Relaxed structures from a DFT study of Ag at the Σ7 (111) twist grain boundary in fcc Cu

They can include metastable forms and reference structures, such as a clean host or a free molecule. Learned potentials proposed many of the starting structures, and made any amorphous part.

A periodic cell (AgCu272), relaxed in r2SCAN with the first 42 atoms held:
273
Lattice="10.0342 5.7932 0 -10.0342 5.7932 0 0.9193 1.8469 27.0566" pbc="T T T"
Cu -2.649 2.04 0.041
Cu -4.966 2.892 0.038
Cu 1.723 2.892 0.038
Cu -0.711 3.716 0.015
Cu 5.978 3.716 0.015
Cu -7.898 6.226 0.034
Cu -1.209 6.226 0.034
Cu 5.481 6.226 0.034
Cu -5.994 7.833 0.041
Cu 0.696 7.833 0.041
Cu -1.621 8.685 0.038
Cu 2.634 9.509 0.015
Cu -0.296 1.278 0.087
Cu -3.052 4.601 0.088
Cu 3.637 4.601 0.088
Cu -5.489 5.315 0.107
Cu 1.201 5.315 0.107
Cu 7.89 5.315 0.107
Cu -3.64 7.071 0.087
Cu 3.049 7.071 0.087
Cu 0.293 10.394 0.088
Cu 1.228 2.668 24.914
Cu -2.705 5.989 24.91
Cu 3.984 5.988 24.91
Cu -4.551 7.746 24.891
Cu 2.138 7.746 24.891
Cu 8.828 7.746 24.891
Cu -2.117 8.461 24.914
Cu 4.572 8.461 24.914
Cu 0.64 11.782 24.91
Cu 3.565 3.552 24.982
Cu -0.69 4.374 24.962
Cu -5.063 5.232 24.956
Cu 1.626 5.232 24.956
Cu -6.964 6.836 24.963
Cu -0.274 6.836 24.963
Cu 6.415 6.836 24.963
Cu 0.22 9.345 24.982
Cu 6.91 9.345 24.982
Cu -4.034 10.167 24.962
Cu 2.655 10.167 24.962
Cu -1.718 11.024 24.956
Cu 2.634 1.781 2.118
Cu 0.251 2.625 2.11
Cu -2.138 3.429 2.106
Cu 4.552 3.429 2.107
Cu -4.52 4.259 2.132
Cu 2.169 4.259 2.133
Cu -6.938 5.091 2.113
Cu -0.249 5.091 2.112
Cu 6.44 5.091 2.114
Cu -9.314 5.937 2.129
Cu -2.625 5.937 2.128
Cu 4.065 5.937 2.129
Cu -5.021 6.745 2.131
Cu 1.669 6.744 2.131
Cu 8.358 6.744 2.132
Cu -0.711 7.574 2.117
Cu 5.978 7.574 2.119
Cu -3.093 8.42 2.11
Cu 3.597 8.419 2.11
Cu 1.208 9.222 2.106
Cu -1.176 10.053 2.133
Cu 1.2 1.504 4.18
Cu -1.186 2.327 4.177
Cu -3.573 3.15 4.182
Cu 3.116 3.151 4.181
Cu -5.966 3.985 4.179
Cu 0.722 3.984 4.178
Cu -1.67 4.808 4.175
Cu 5.02 4.808 4.178
Cu -4.055 5.638 4.185
Cu 2.635 5.637 4.187
Cu 9.324 5.637 4.187
Cu -6.448 6.462 4.181
Cu 0.242 6.461 4.179
Cu 6.931 6.462 4.183
Cu -2.144 7.298 4.178
Cu 4.546 7.297 4.181
Cu -4.531 8.121 4.177
Cu 2.16 8.12 4.176
Cu -0.228 8.944 4.179
Cu -2.622 9.778 4.18
Cu 1.675 10.601 4.176
Cu -0.235 1.216 6.241
Cu 1.676 2.87 6.241
Cu -0.716 3.699 6.237
Cu -3.103 4.524 6.24
Cu 3.588 4.524 6.244
Cu -5.489 5.354 6.243
Cu 1.2 5.351 6.242
Cu 7.889 5.353 6.247
Cu -7.88 6.181 6.239
Cu -1.191 6.18 6.234
Cu 5.499 6.181 6.242
Cu -3.577 7.012 6.239
Cu 3.112 7.01 6.242
Cu -5.967 7.836 6.242
Cu 0.723 7.832 6.238
Cu 7.411 7.834 6.245
Cu -1.666 8.665 6.24
Cu 5.022 8.664 6.243
Cu -4.058 9.493 6.242
Cu 2.633 9.492 6.238
Cu 0.243 10.317 6.241
Cu 0.232 2.593 8.297
Cu -2.154 3.414 8.305
Cu 4.54 3.413 8.309
Cu -4.539 4.238 8.305
Cu 2.153 4.234 8.306
Cu -6.923 5.07 8.299
Cu -0.235 5.071 8.297
Cu 6.457 5.073 8.305
Cu -2.624 5.897 8.292
Cu 4.064 5.896 8.301
Cu -5.005 6.729 8.3
Cu 1.68 6.72 8.303
Cu 8.369 6.726 8.311
Cu -0.713 7.547 8.296
Cu -7.403 7.55 8.302
Cu 5.976 7.55 8.307
Cu -3.103 8.387 8.301
Cu 3.583 8.383 8.305
Cu 1.195 9.199 8.297
Cu -1.189 10.032 8.306
Cu 0.719 11.689 8.296
Cu 1.17 1.498 10.336
Cu -1.662 4.79 10.349
Cu -6.41 6.445 10.348
Cu -2.156 7.274 10.345
Cu 1.673 10.555 10.335
Cu -1.207 2.319 10.378
Cu -3.593 3.12 10.378
Cu 3.106 3.111 10.382
Cu 0.717 3.967 10.365
Cu 5.031 4.788 10.357
Cu -4.047 5.599 10.352
Cu 2.635 5.59 10.359
Cu 0.257 6.439 10.363
Cu 6.949 6.446 10.374
Cu 4.53 7.274 10.356
Cu -4.53 8.108 10.376
Cu 2.146 8.086 10.371
Cu -0.247 8.897 10.364
Cu -2.62 9.759 10.37
Cu 4.061 9.755 10.373
Cu -0.707 11.396 10.367
Cu -0.688 3.711 12.446
Cu -3.027 4.463 12.409
Cu 3.654 4.473 12.411
Cu -1.186 6.214 12.37
Cu 5.503 6.212 12.378
Cu -3.603 6.931 12.399
Cu 3.075 6.912 12.407
Cu 9.688 6.966 12.419
Cu 2.667 9.406 12.441
Cu 0.239 10.199 12.403
Cu 1.63 2.923 12.458
Cu -5.404 5.286 12.459
Cu 1.211 5.336 12.46
Cu 7.896 5.317 12.461
Ag -7.882 6.197 12.489
Cu 0.715 7.808 12.473
Cu 7.386 7.833 12.478
Cu -5.909 7.862 12.478
Cu -1.731 8.632 12.45
Cu 4.979 8.632 12.457
Cu -4.022 9.503 12.453
Cu 2.637 2.425 14.613
Cu -1.74 3.266 14.586
Cu 0.688 4.095 14.574
Cu -3.657 4.976 14.629
Cu 3.033 4.983 14.63
Cu -5.51 6.588 14.594
Cu 1.185 6.598 14.594
Cu 7.883 6.592 14.588
Cu -3.081 7.455 14.638
Cu 3.608 7.465 14.637
Cu -0.711 8.211 14.595
Cu 5.98 8.207 14.607
Cu -5.085 9.066 14.596
Cu 1.595 9.075 14.593
Cu -2.648 9.884 14.573
Cu 4.028 9.892 14.572
Cu -0.297 10.776 14.638
Cu 0.28 1.661 14.653
Cu -1.231 5.699 14.662
Cu 5.462 5.7 14.668
Cu 2.121 11.487 14.865
Cu -0.27 3.016 16.674
Cu 2.121 3.825 16.67
Cu -2.185 4.642 16.688
Cu 4.502 4.645 16.692
Cu -6.43 5.473 16.736
Cu 0.229 5.479 16.674
Cu 6.921 5.477 16.673
Cu -4.073 6.319 16.686
Cu 2.61 6.325 16.684
Cu 9.302 6.319 16.69
Cu -1.688 7.131 16.687
Cu 5 7.133 16.69
Cu -8.382 7.155 16.746
Cu -5.994 7.956 16.684
Cu 0.691 7.955 16.681
Cu 7.388 7.956 16.677
Cu -3.615 8.804 16.67
Cu 3.074 8.812 16.671
Cu -1.227 9.606 16.666
Cu 5.472 9.608 16.667
Cu 1.139 10.417 16.756
Cu -3.127 3.542 18.747
Cu 3.557 3.546 18.749
Cu -0.737 4.38 18.746
Cu 5.951 4.377 18.743
Cu 1.656 5.209 18.743
Cu 4.041 6.032 18.749
Cu -0.26 6.855 18.749
Cu 6.432 6.855 18.745
Cu -4.56 7.688 18.745
Cu 2.129 7.693 18.744
Cu 8.82 7.69 18.745
Cu -2.177 8.513 18.741
Cu 4.517 8.517 18.741
Cu -1.689 10.994 18.742
Cu 1.169 2.734 18.759
Cu -5.021 5.201 18.762
Cu -2.646 6.029 18.75
Cu -6.945 6.859 18.771
Cu 0.204 9.328 18.769
Cu 2.609 10.168 18.769
Cu 0.693 11.825 18.775
Cu -1.694 3.268 20.812
Cu 0.698 4.107 20.814
Cu -3.598 4.922 20.82
Cu 3.086 4.926 20.815
Cu -1.217 5.748 20.814
Cu 5.473 5.749 20.811
Cu -5.517 6.583 20.818
Cu 1.169 6.586 20.809
Cu 7.86 6.583 20.808
Cu -3.13 7.407 20.806
Cu 3.561 7.41 20.804
Cu 10.249 7.412 20.814
Cu -7.433 8.24 20.822
Cu -0.748 8.233 20.82
Cu 5.948 8.236 20.812
Cu -5.041 9.062 20.811
Cu 1.648 9.06 20.821
Cu -2.648 9.894 20.808
Cu 4.047 9.893 20.817
Cu -0.262 10.716 20.824
Cu 2.128 11.542 20.826
Cu -0.246 3.003 22.865
Cu 2.136 3.833 22.891
Cu -2.162 4.633 22.888
Cu 4.526 4.635 22.885
Cu 0.217 5.482 22.878
Cu 6.906 5.48 22.876
Cu -4.09 6.308 22.866
Cu 2.598 6.31 22.863
Cu -8.386 7.119 22.872
Cu -1.698 7.116 22.87
Cu 4.994 7.118 22.867
Cu -6.009 7.963 22.884
Cu 0.679 7.962 22.884
Cu 7.37 7.962 22.881
Cu -3.592 8.794 22.862
Cu 3.099 8.794 22.865
Cu -1.211 9.624 22.891
Cu 5.482 9.623 22.891
Cu 1.18 10.427 22.891
Cu 3.563 11.273 22.882
Cu -0.748 12.103 22.866

A periodic cell (AgCu272), relaxed in r2SCAN with the first 42 atoms held:
273
Lattice="10.0342 5.7932 0 -10.0342 5.7932 0 0.9193 1.8469 27.0566" pbc="T T T"
Cu -2.649 2.04 0.041
Cu -4.966 2.892 0.038
Cu 1.723 2.892 0.038
Cu -0.711 3.716 0.015
Cu 5.978 3.716 0.015
Cu -7.898 6.226 0.034
Cu -1.209 6.226 0.034
Cu 5.481 6.226 0.034
Cu -5.994 7.833 0.041
Cu 0.696 7.833 0.041
Cu -1.621 8.685 0.038
Cu 2.634 9.509 0.015
Cu -0.296 1.278 0.087
Cu -3.052 4.601 0.088
Cu 3.637 4.601 0.088
Cu -5.489 5.315 0.107
Cu 1.201 5.315 0.107
Cu 7.89 5.315 0.107
Cu -3.64 7.071 0.087
Cu 3.049 7.071 0.087
Cu 0.293 10.394 0.088
Cu 1.228 2.668 24.914
Cu -2.705 5.989 24.91
Cu 3.984 5.988 24.91
Cu -4.551 7.746 24.891
Cu 2.138 7.746 24.891
Cu 8.828 7.746 24.891
Cu -2.117 8.461 24.914
Cu 4.572 8.461 24.914
Cu 0.64 11.782 24.91
Cu 3.565 3.552 24.982
Cu -0.69 4.374 24.962
Cu -5.063 5.232 24.956
Cu 1.626 5.232 24.956
Cu -6.964 6.836 24.963
Cu -0.274 6.836 24.963
Cu 6.415 6.836 24.963
Cu 0.22 9.345 24.982
Cu 6.91 9.345 24.982
Cu -4.034 10.167 24.962
Cu 2.655 10.167 24.962
Cu -1.718 11.024 24.956
Cu 2.634 1.78 2.117
Cu 0.251 2.625 2.109
Cu -2.138 3.429 2.107
Cu 4.552 3.429 2.107
Cu -4.52 4.259 2.133
Cu 2.169 4.259 2.132
Cu -6.939 5.09 2.112
Cu -0.25 5.09 2.112
Cu 6.44 5.091 2.115
Cu -9.315 5.936 2.127
Cu -2.625 5.937 2.128
Cu 4.065 5.936 2.131
Cu -5.02 6.744 2.13
Cu 1.669 6.742 2.132
Cu 8.357 6.744 2.132
Cu -0.71 7.572 2.117
Cu 5.978 7.573 2.12
Cu -3.093 8.419 2.11
Cu 3.597 8.418 2.11
Cu 1.208 9.22 2.105
Cu -1.176 10.052 2.132
Cu 1.2 1.503 4.176
Cu -1.188 2.327 4.177
Cu -3.574 3.15 4.184
Cu 3.117 3.15 4.18
Cu -5.966 3.983 4.178
Cu 0.721 3.984 4.178
Cu -1.671 4.808 4.176
Cu 5.02 4.807 4.18
Cu -4.054 5.637 4.186
Cu 2.634 5.635 4.189
Cu 9.323 5.636 4.185
Cu -6.447 6.461 4.177
Cu 0.242 6.458 4.181
Cu 6.931 6.461 4.185
Cu -2.142 7.297 4.179
Cu 4.545 7.296 4.184
Cu -4.529 8.121 4.177
Cu 2.159 8.117 4.177
Cu -0.228 8.941 4.179
Cu -2.621 9.777 4.182
Cu 1.675 10.598 4.172
Cu -0.237 1.216 6.236
Cu 1.675 2.87 6.236
Cu -0.718 3.701 6.237
Cu -3.103 4.524 6.245
Cu 3.588 4.521 6.247
Cu 1.199 5.349 6.247
Cu -5.487 5.352 6.238
Cu 7.89 5.352 6.248
Cu -7.881 6.178 6.227
Cu -1.191 6.179 6.241
Cu 5.499 6.179 6.245
Cu -3.573 7.011 6.239
Cu 3.111 7.006 6.246
Cu -5.964 7.834 6.237
Cu 0.722 7.827 6.24
Cu 7.41 7.834 6.247
Cu -1.666 8.662 6.244
Cu 5.021 8.662 6.246
Cu -4.056 9.491 6.245
Cu 2.631 9.487 6.234
Cu 0.242 10.312 6.235
Cu 0.228 2.597 8.287
Cu -2.154 3.414 8.312
Cu 4.541 3.41 8.312
Cu -4.537 4.237 8.309
Cu 2.152 4.232 8.309
Cu -6.921 5.067 8.283
Cu -0.236 5.07 8.306
Cu 6.457 5.071 8.309
Cu -2.623 5.896 8.303
Cu 4.064 5.893 8.304
Cu -4.997 6.727 8.292
Cu 1.678 6.718 8.311
Cu 8.368 6.726 8.312
Cu -0.714 7.545 8.307
Cu 5.974 7.548 8.31
Cu -7.401 7.55 8.284
Cu -3.103 8.383 8.308
Cu 3.581 8.38 8.307
Cu 1.192 9.192 8.292
Cu -1.19 10.028 8.307
Cu 0.716 11.686 8.278
Cu 1.166 1.498 10.297
Cu -6.402 6.444 10.314
Cu 1.676 10.555 10.306
Cu -1.202 2.311 10.385
Cu -3.589 3.114 10.382
Cu 3.1 3.106 10.38
Cu 0.715 3.962 10.371
Cu -1.662 4.786 10.365
Cu 5.026 4.784 10.363
Cu -4.049 5.596 10.365
Cu 2.635 5.59 10.366
Cu 0.256 6.437 10.376
Cu 6.948 6.441 10.378
Cu -2.158 7.273 10.363
Cu 4.529 7.272 10.359
Cu -4.536 8.103 10.384
Cu 2.146 8.092 10.382
Cu -0.244 8.901 10.377
Cu -2.622 9.755 10.375
Cu 4.063 9.755 10.369
Cu -0.707 11.389 10.359
Cu -7.872 6.215 12.185
Cu -3.048 4.46 12.417
Cu 3.642 4.45 12.418
Cu -1.191 6.211 12.388
Cu 5.502 6.211 12.383
Cu -3.625 6.931 12.416
Cu 3.066 6.924 12.413
Cu 9.771 6.923 12.405
Cu 4.974 8.64 12.449
Cu -4.031 9.489 12.445
Cu 2.66 9.48 12.442
Cu 0.31 10.252 12.4
Cu 1.62 2.835 12.451
Cu -0.686 3.692 12.458
Cu -5.478 5.32 12.461
Cu 1.218 5.309 12.459
Cu 7.913 5.316 12.463
Cu -5.98 7.814 12.478
Cu 0.715 7.816 12.475
Cu 7.413 7.822 12.478
Cu -1.716 8.646 12.46
Cu 0.204 1.719 14.649
Cu 2.643 2.502 14.613
Cu -1.76 3.284 14.595
Cu 0.686 4.107 14.578
Cu -3.639 4.981 14.643
Cu 3.04 4.999 14.636
Cu -5.438 6.624 14.596
Cu 1.177 6.575 14.593
Cu 7.862 6.592 14.592
Cu 3.618 7.444 14.645
Cu -3.063 7.455 14.647
Cu -0.714 8.195 14.606
Cu 5.986 8.197 14.599
Cu 1.602 8.992 14.589
Cu -5.081 9.076 14.588
Cu 4.095 9.845 14.572
Cu -2.676 9.876 14.572
Cu -0.378 10.737 14.622
Ag 2.112 11.511 14.562
Cu -1.228 5.7 14.681
Cu 5.461 5.702 14.674
Cu -0.274 3.024 16.687
Cu 2.119 3.835 16.679
Cu -2.185 4.646 16.706
Cu 4.501 4.646 16.696
Cu -6.438 5.477 16.703
Cu 0.229 5.482 16.688
Cu 6.92 5.475 16.678
Cu -4.073 6.32 16.698
Cu 2.608 6.329 16.691
Cu 9.301 6.316 16.681
Cu -1.689 7.131 16.704
Cu 5.004 7.133 16.696
Cu -8.388 7.16 16.716
Cu -5.998 7.96 16.68
Cu 0.692 7.954 16.687
Cu 7.389 7.956 16.681
Cu -3.62 8.802 16.674
Cu 3.078 8.811 16.67
Cu -1.233 9.602 16.672
Cu 5.477 9.606 16.674
Cu 1.142 10.422 16.717
Cu 5.951 4.378 18.746
Cu 6.432 6.857 18.749
Cu -4.563 7.69 18.747
Cu 2.129 7.695 18.747
Cu 8.82 7.689 18.745
Cu -2.178 8.516 18.748
Cu 4.516 8.517 18.744
Cu -1.689 10.997 18.743
Cu 1.17 2.731 18.755
Cu -3.128 3.542 18.754
Cu 3.558 3.546 18.751
Cu -0.737 4.381 18.757
Cu -5.029 5.202 18.754
Cu 1.656 5.21 18.751
Cu -2.648 6.031 18.761
Cu 4.04 6.032 18.752
Cu -6.948 6.859 18.755
Cu -0.26 6.858 18.758
Cu 0.208 9.335 18.758
Cu 2.607 10.171 18.751
Cu 0.694 11.826 18.756
Cu -1.695 3.268 20.816
Cu 0.699 4.105 20.816
Cu -3.603 4.923 20.821
Cu 3.086 4.926 20.818
Cu -1.217 5.75 20.82
Cu 5.472 5.75 20.813
Cu -5.52 6.584 20.813
Cu 1.169 6.586 20.814
Cu 7.859 6.584 20.809
Cu -3.131 7.409 20.81
Cu 3.56 7.41 20.806
Cu 10.25 7.41 20.809
Cu -7.432 8.238 20.819
Cu -0.746 8.238 20.82
Cu 5.945 8.236 20.816
Cu -5.041 9.063 20.813
Cu 1.648 9.063 20.816
Cu -2.647 9.897 20.81
Cu 4.043 9.895 20.812
Cu -0.26 10.719 20.818
Cu 2.127 11.543 20.816
Cu -0.246 3.002 22.865
Cu 2.136 3.832 22.891
Cu -2.164 4.634 22.889
Cu 4.526 4.635 22.886
Cu 0.217 5.481 22.88
Cu 6.906 5.481 22.877
Cu -4.092 6.309 22.866
Cu 2.598 6.31 22.865
Cu -8.386 7.118 22.869
Cu -1.698 7.119 22.871
Cu 4.993 7.118 22.868
Cu -6.009 7.963 22.883
Cu 0.679 7.963 22.884
Cu 7.369 7.962 22.882
Cu -3.591 8.796 22.863
Cu 3.098 8.795 22.864
Cu -1.21 9.626 22.89
Cu 5.48 9.624 22.891
Cu 1.18 10.428 22.887
Cu 3.561 11.273 22.878
Cu -0.747 12.103 22.865

A periodic cell (AgCu272), relaxed in r2SCAN with the first 42 atoms held:
273
Lattice="10.0342 5.7932 0 -10.0342 5.7932 0 0.9193 1.8469 27.0566" pbc="T T T"
Cu -2.649 2.04 0.041
Cu -4.966 2.892 0.038
Cu 1.723 2.892 0.038
Cu -0.711 3.716 0.015
Cu 5.978 3.716 0.015
Cu -7.898 6.226 0.034
Cu -1.209 6.226 0.034
Cu 5.481 6.226 0.034
Cu -5.994 7.833 0.041
Cu 0.696 7.833 0.041
Cu -1.621 8.685 0.038
Cu 2.634 9.509 0.015
Cu -0.296 1.278 0.087
Cu -3.052 4.601 0.088
Cu 3.637 4.601 0.088
Cu -5.489 5.315 0.107
Cu 1.201 5.315 0.107
Cu 7.89 5.315 0.107
Cu -3.64 7.071 0.087
Cu 3.049 7.071 0.087
Cu 0.293 10.394 0.088
Cu 1.228 2.668 24.914
Cu -2.705 5.989 24.91
Cu 3.984 5.988 24.91
Cu -4.551 7.746 24.891
Cu 2.138 7.746 24.891
Cu 8.828 7.746 24.891
Cu -2.117 8.461 24.914
Cu 4.572 8.461 24.914
Cu 0.64 11.782 24.91
Cu 3.565 3.552 24.982
Cu -0.69 4.374 24.962
Cu -5.063 5.232 24.956
Cu 1.626 5.232 24.956
Cu -6.964 6.836 24.963
Cu -0.274 6.836 24.963
Cu 6.415 6.836 24.963
Cu 0.22 9.345 24.982
Cu 6.91 9.345 24.982
Cu -4.034 10.167 24.962
Cu 2.655 10.167 24.962
Cu -1.718 11.024 24.956
Cu 2.639 1.787 2.118
Cu 0.257 2.633 2.108
Cu -2.132 3.436 2.106
Cu 4.558 3.436 2.107
Cu -4.515 4.267 2.132
Cu 2.175 4.266 2.132
Cu -6.934 5.098 2.114
Cu -0.244 5.098 2.113
Cu 6.446 5.098 2.114
Cu -9.309 5.943 2.128
Cu -2.62 5.943 2.129
Cu 4.07 5.943 2.128
Cu -5.015 6.751 2.132
Cu 1.674 6.751 2.131
Cu 8.363 6.751 2.131
Cu -0.706 7.58 2.118
Cu 5.984 7.581 2.117
Cu -3.088 8.426 2.11
Cu 3.601 8.426 2.109
Cu 1.212 9.229 2.107
Cu -1.171 10.059 2.132
Cu 1.211 1.516 4.178
Cu -1.175 2.341 4.175
Cu -3.563 3.165 4.18
Cu 3.128 3.163 4.18
Cu -5.957 3.998 4.179
Cu 0.734 3.997 4.178
Cu -1.659 4.821 4.177
Cu 5.03 4.821 4.177
Cu 2.645 5.65 4.186
Cu -4.045 5.65 4.188
Cu 9.333 5.65 4.185
Cu -6.437 6.475 4.183
Cu 0.252 6.474 4.182
Cu 6.941 6.476 4.18
Cu -2.134 7.31 4.181
Cu 4.555 7.311 4.179
Cu -4.52 8.133 4.179
Cu 2.169 8.133 4.177
Cu -0.219 8.956 4.18
Cu -2.613 9.79 4.181
Cu 1.684 10.614 4.176
Cu -0.218 1.236 6.236
Cu -2.605 2.063 6.238
Cu 1.693 2.888 6.239
Cu -0.696 3.72 6.238
Cu -3.087 4.544 6.242
Cu 3.604 4.543 6.242
Cu -5.474 5.373 6.246
Cu 1.215 5.371 6.243
Cu 7.902 5.373 6.243
Cu -7.865 6.198 6.238
Cu -1.176 6.2 6.241
Cu 5.514 6.2 6.238
Cu -3.563 7.029 6.244
Cu 3.126 7.029 6.24
Cu -5.951 7.854 6.245
Cu 0.736 7.853 6.241
Cu -1.654 8.682 6.243
Cu 5.037 8.684 6.239
Cu -4.043 9.512 6.243
Cu 2.646 9.512 6.239
Cu 0.255 10.336 6.239
Cu 0.259 2.614 8.297
Cu -2.125 3.442 8.302
Cu 4.559 3.439 8.312
Cu -4.516 4.262 8.305
Cu 2.172 4.255 8.298
Cu -6.903 5.095 8.302
Cu -0.211 5.099 8.303
Cu 6.473 5.098 8.305
Cu -2.605 5.922 8.3
Cu 4.085 5.921 8.296
Cu -4.99 6.75 8.31
Cu 1.698 6.751 8.303
Cu 8.391 6.752 8.298
Cu -7.381 7.571 8.303
Cu -0.694 7.576 8.306
Cu 6.004 7.579 8.294
Cu -3.089 8.409 8.306
Cu 3.603 8.409 8.299
Cu 1.209 9.235 8.299
Cu -1.177 10.057 8.303
Cu 0.738 11.716 8.291
Cu 1.21 1.511 10.347
Cu 2.65 5.605 10.335
Cu 4.587 7.309 10.331
Cu 1.704 10.621 10.348
Cu -0.686 11.423 10.35
Cu -1.169 2.342 10.37
Cu 3.125 3.136 10.379
Cu -3.545 3.154 10.369
Cu 0.739 3.985 10.364
Cu -1.63 4.824 10.355
Cu 5.046 4.822 10.368
Cu -4.03 5.628 10.36
Cu -6.406 6.467 10.373
Cu 0.285 6.478 10.375
Cu 6.987 6.476 10.359
Cu -2.135 7.308 10.354
Cu -4.522 8.134 10.381
Cu 2.159 8.153 10.353
Cu -0.227 8.948 10.375
Cu -2.608 9.787 10.371
Cu 4.089 9.782 10.37
Cu 1.644 2.881 12.448
Cu 3.679 4.433 12.431
Cu -2.998 4.52 12.41
Cu 5.619 6.232 12.381
Cu -7.853 6.268 12.383
Cu -1.171 6.255 12.385
Cu -3.595 6.972 12.396
Cu 9.784 6.971 12.389
Cu 5.065 8.734 12.438
Cu 2.672 9.593 12.449
Cu 0.328 10.312 12.404
Cu -0.68 3.715 12.452
Cu 1.18 5.309 12.461
Cu 7.957 5.333 12.458
Cu -5.437 5.354 12.466
Ag 3.116 6.975 12.493
Cu -5.942 7.831 12.479
Cu 0.684 7.88 12.479
Cu 7.45 7.861 12.474
Cu -1.701 8.682 12.455
Cu -4.008 9.513 12.455
Cu 0.246 1.623 14.645
Cu 2.615 2.378 14.595
Cu -1.761 3.238 14.59
Cu 0.671 4.055 14.577
Cu -3.687 4.932 14.631
Cu -5.525 6.568 14.6
Cu 1.149 6.562 14.605
Cu 7.848 6.565 14.586
Cu -0.734 8.172 14.608
Cu 5.953 8.157 14.604
Cu -5.102 9.038 14.588
Cu 1.595 9.029 14.587
Cu 4.018 9.848 14.572
Cu -2.674 9.861 14.57
Cu -0.337 10.729 14.631
Cu 3.001 4.938 14.655
Cu -1.26 5.658 14.658
Cu 5.419 5.67 14.665
Cu -3.1 7.421 14.65
Cu 2.092 11.451 14.653
Cu 3.592 7.431 14.836
Cu -0.289 2.98 16.671
Cu 2.099 3.781 16.674
Cu -2.209 4.614 16.691
Cu 4.484 4.618 16.7
Cu 0.205 5.444 16.677
Cu 6.905 5.448 16.672
Cu -6.479 5.456 16.674
Cu -4.099 6.289 16.685
Cu 2.575 6.276 16.735
Cu 9.279 6.29 16.682
Cu -8.394 7.102 16.688
Cu -1.704 7.1 16.693
Cu 5.009 7.095 16.75
Cu -6.01 7.935 16.678
Cu 0.681 7.932 16.683
Cu 7.372 7.93 16.681
Cu -3.631 8.778 16.67
Cu 3.048 8.803 16.729
Cu -1.241 9.579 16.667
Cu 5.444 9.575 16.668
Cu 1.137 10.414 16.691
Cu 1.155 2.698 18.744
Cu -3.147 3.521 18.748
Cu -0.756 4.353 18.746
Cu 5.94 4.357 18.745
Cu -5.05 5.182 18.742
Cu -2.664 6.008 18.75
Cu -6.961 6.84 18.747
Cu -0.272 6.833 18.749
Cu -4.573 7.67 18.742
Cu 8.806 7.667 18.745
Cu -2.186 8.493 18.741
Cu 0.201 9.317 18.748
Cu -1.7 10.973 18.742
Cu 0.681 11.805 18.75
Cu 3.544 3.524 18.751
Cu 1.634 5.174 18.759
Cu 4.027 6.005 18.773
Cu 6.429 6.832 18.766
Cu 2.112 7.669 18.766
Cu 4.503 8.496 18.765
Cu 2.589 10.162 18.762
Cu -1.707 3.252 20.813
Cu 0.685 4.084 20.813
Cu -3.614 4.91 20.814
Cu 3.075 4.908 20.824
Cu -1.228 5.733 20.812
Cu 5.465 5.732 20.821
Cu -5.529 6.57 20.808
Cu 1.158 6.567 20.817
Cu 7.854 6.567 20.815
Cu -3.138 7.394 20.804
Cu 3.551 7.394 20.818
Cu 10.241 7.394 20.807
Cu -7.443 8.223 20.815
Cu -0.752 8.221 20.813
Cu 5.938 8.222 20.822
Cu -5.049 9.047 20.811
Cu 1.639 9.05 20.819
Cu -2.654 9.88 20.807
Cu 4.034 9.884 20.816
Cu -0.267 10.703 20.815
Cu 2.117 11.533 20.817
Cu -0.253 2.993 22.863
Cu 2.129 3.823 22.891
Cu -2.17 4.627 22.886
Cu 4.521 4.626 22.888
Cu 0.21 5.471 22.879
Cu 6.903 5.471 22.879
Cu -4.096 6.302 22.863
Cu 2.592 6.301 22.868
Cu -8.391 7.112 22.87
Cu -1.702 7.111 22.867
Cu 4.989 7.11 22.873
Cu -6.014 7.955 22.882
Cu 0.675 7.955 22.884
Cu 7.365 7.954 22.884
Cu -3.596 8.787 22.861
Cu 3.094 8.789 22.866
Cu -1.214 9.617 22.888
Cu 5.476 9.618 22.89
Cu 1.176 10.422 22.888
Cu 3.557 11.268 22.878
Cu -0.75 12.094 22.866
